Relaxed crystal structures

BaSrLa4Be2O10 (P21), relaxed in r2SCAN:
{"group": "P2_1", "cell": {"a": 6.729, "b": 7.454, "c": 9.802, "beta": 90.68}, "sites": [["Ba", "2a", 0.0822, -0.0016, 0.324], ["Sr", "2a", 0.416, 0.0029, 0.8255], ["La", "2a", 0.0768, 0.544, 0.3248], ["La", "2a", 0.0949, 0.2667, 0.0234], ["La", "2a", 0.4067, 0.2668, 0.5236], ["La", "2a", 0.4307, 0.5566, 0.8329], ["Be", "2a", 0.1958, 0.7728, 0.6033], ["Be", "2a", 0.3142, 0.7678, 0.0973], ["O", "2a", 0.0166, 0.2722, 0.4852], ["O", "2a", 0.1408, 0.7807, 0.7715], ["O", "2a", 0.1542, 0.2451, 0.7816], ["O", "2a", 0.1942, 0.5829, 0.0586], ["O", "2a", 0.2046, 0.9583, 0.064], ["O", "2a", 0.3116, 0.9576, 0.5669], ["O", "2a", 0.3164, 0.5838, 0.5747], ["O", "2a", 0.3379, 0.2755, 0.2726], ["O", "2a", 0.3731, 0.7612, 0.2669], ["O", "2a", 0.4783, 0.2713, 0.9893]]}

BaLa2ZnS5 (I4/mcm), relaxed in r2SCAN:
{"group": "I4/mcm", "cell": {"a": 8.006, "c": 13.68}, "sites": [["Ba", "4a", 0, 0, 0.25], ["La", "8h", 0.1633, 0.6633, 0], ["Zn", "4b", 0, 0.5, 0.25], ["S", "4c", 0, 0, 0], ["S", "16l", 0.3504, 0.8504, 0.1367]]}

BaLa2O2F4 (I4/mmm), relaxed in r2SCAN:
{"group": "I4/mmm", "cell": {"a": 4.136, "c": 18.077}, "sites": [["Ba", "2a", 0, 0, 0], ["La", "4e", 0, 0, 0.3184], ["O", "4d", 0, 0.5, 0.25], ["F", "8g", 0, 0.5, 0.0903]]}

BaLaOF3 (P4/nmm), relaxed in r2SCAN:
{"group": "P4/nmm", "origin": 2, "cell": {"a": 4.175, "c": 12.216}, "sites": [["Ba", "2c", 0.25, 0.25, 0.6327], ["La", "2c", 0.25, 0.25, 0.1002], ["O", "2a", 0.75, 0.25, 0], ["F", "4f", 0.75, 0.25, 0.2349], ["F", "2b", 0.75, 0.25, 0.5]]}

BaCaLa2O2F6 (P4mm), relaxed in r2SCAN:
{"group": "P4mm", "cell": {"a": 4.074, "c": 11.788}, "sites": [["Ba", "1b", 0.5, 0.5, 0.3904], ["Ca", "1a", 0, 0, 0.6435], ["La", "1a", 0, 0, 0.1091], ["La", "1b", 0.5, 0.5, 0.8958], ["O", "2c", 0.5, 0, 0.0023], ["F", "2c", 0.5, 0, 0.2498], ["F", "2c", 0.5, 0, 0.5303], ["F", "2c", 0.5, 0, 0.7553]]}

BaCaLa2O2F6 (R3m), relaxed in r2SCAN:
{"group": "R3m", "cell": {"a": 4.083, "c": 40.438}, "sites": [["Ba", "3a", 0, 0, 0.5], ["Ca", "3a", 0, 0, 0.2506], ["La", "3a", 0, 0, -0.0004], ["La", "3a", 0, 0, 0.7407], ["O", "3a", 0, 0, 0.6817], ["O", "3a", 0, 0, 0.0587], ["F", "3a", 0, 0, 0.4335], ["F", "3a", 0, 0, 0.8067], ["F", "3a", 0, 0, 0.1932], ["F", "3a", 0, 0, 0.5668], ["F", "3a", 0, 0, 0.9354], ["F", "3a", 0, 0, 0.3069]]}

BaCaLa2O2F6 (Pmma), relaxed in r2SCAN:
{"group": "Pmma", "cell": {"a": 5.788, "b": 5.824, "c": 11.585}, "sites": [["Ba", "2e", 0.25, 0, 0.3748], ["Ca", "2f", 0.25, 0.5, 0.6247], ["La", "2e", 0.25, 0, 0.8921], ["La", "2f", 0.25, 0.5, 0.1074], ["O", "4g", 0, 0.2491, 0], ["F", "4h", 0, 0.2778, 0.5], ["F", "8l", 0.9845, 0.2642, 0.25]]}
